Relaxed structures: Fm-3m Ir(111) on Im-3m Nb(110)

6 cells of Ir(111) on 5 of Nb(110), with [10-1] along [1-13]; the film is strained by +1.3% and −0.8% in the plane and +0.0% along its normal. The learned potential PET-MAD placed the film on the substrate, for up to three pairs of terminations. DFT then relaxed up to 6 Å on each side of the interface, with the rest of the substrate held and the rest of the film rigid, and the same atoms of each slab alone.

The interface (Ir36Nb25), relaxed in r2SCAN+rVV10:
61
Lattice="0.951 5.3795 0 -6.6568 2.6897 0 0 0 35.84" pbc="T T F"
Nb -3.806 2.686 6.639
Nb -0.954 2.686 6.639
Nb -4.757 5.376 6.639
Nb -1.904 5.376 6.639
Nb 0.949 5.376 6.639
Nb -1.904 1.343 8.864
Nb -5.708 4.033 8.864
Nb -2.855 4.033 8.864
Nb -0.002 4.033 8.864
Nb -3.806 6.723 8.864
Nb 0 0 11.211
Nb -3.804 2.69 11.211
Nb -0.951 2.69 11.211
Nb -4.755 5.38 11.211
Nb -1.902 5.38 11.211
Nb -1.903 1.333 13.476
Nb -5.694 4.049 13.511
Nb -2.85 4.045 13.506
Nb 0.016 4.064 13.488
Nb -3.803 6.733 13.515
Nb -3.686 2.701 15.84
Nb -1.942 5.314 15.826
Nb -0.939 2.682 15.854
Nb -6.579 2.789 15.864
Nb -4.83 5.424 15.852
Ir -2.3 1.001 18.051
Ir 0.249 1.807 18.13
Ir -1.909 3.655 18.125
Ir 0.643 4.426 18.139
Ir -4.454 2.708 18.216
Ir -3.847 5.394 18.186
Ir -1.311 2.143 20.381
Ir -5.957 3.009 20.404
Ir -3.405 3.908 20.401
Ir -0.864 4.832 20.354
Ir -5.434 5.699 20.392
Ir -2.892 6.62 20.386
Ir -0.814 0.645 22.583
Ir -2.855 2.432 22.582
Ir -0.325 3.338 22.581
Ir -4.929 4.219 22.585
Ir -2.388 5.12 22.584
Ir -4.446 6.913 22.58
Ir -2.334 0.955 24.793
Ir 0.202 1.851 24.793
Ir -4.395 2.748 24.793
Ir -1.859 3.644 24.793
Ir 0.677 4.541 24.793
Ir -3.919 5.438 24.793
Ir -1.332 2.157 26.99
Ir -5.928 3.054 26.99
Ir -3.392 3.951 26.99
Ir -0.856 4.847 26.99
Ir -5.453 5.744 26.99
Ir -2.917 6.64 26.99
Ir -0.805 0.67 29.148
Ir -2.866 2.464 29.148
Ir -0.33 3.36 29.148
Ir -4.926 4.257 29.148
Ir -2.39 5.153 29.148
Ir -4.451 6.947 29.148

The strained slab of Fm-3m Ir(111) alone (Ir36), relaxed in r2SCAN+rVV10:
36
Lattice="0.951 5.3795 0 -6.6568 2.6897 0 0 0 24" pbc="T T F"
Ir 0.222 1.825 6.545
Ir -4.374 2.722 6.545
Ir -1.839 3.618 6.545
Ir 0.697 4.515 6.545
Ir -3.899 5.412 6.545
Ir -1.363 6.308 6.545
Ir -1.306 2.135 8.701
Ir -5.903 3.032 8.701
Ir -3.367 3.928 8.701
Ir -0.831 4.825 8.701
Ir -5.427 5.721 8.701
Ir -2.891 6.618 8.701
Ir -0.788 0.64 10.901
Ir -2.848 2.433 10.901
Ir -0.312 3.33 10.901
Ir -4.909 4.226 10.901
Ir -2.373 5.123 10.901
Ir -4.433 6.916 10.901
Ir -2.308 0.963 13.118
Ir 0.228 1.859 13.118
Ir -4.368 2.756 13.118
Ir -1.832 3.652 13.118
Ir 0.704 4.549 13.118
Ir -3.893 5.446 13.118
Ir -1.305 2.166 15.315
Ir -5.902 3.062 15.315
Ir -3.366 3.959 15.315
Ir -0.83 4.855 15.315
Ir -5.426 5.752 15.315
Ir -2.89 6.648 15.315
Ir -0.779 0.679 17.473
Ir -2.839 2.472 17.473
Ir -0.304 3.368 17.473
Ir -4.9 4.265 17.473
Ir -2.364 5.162 17.473
Ir -4.424 6.955 17.473
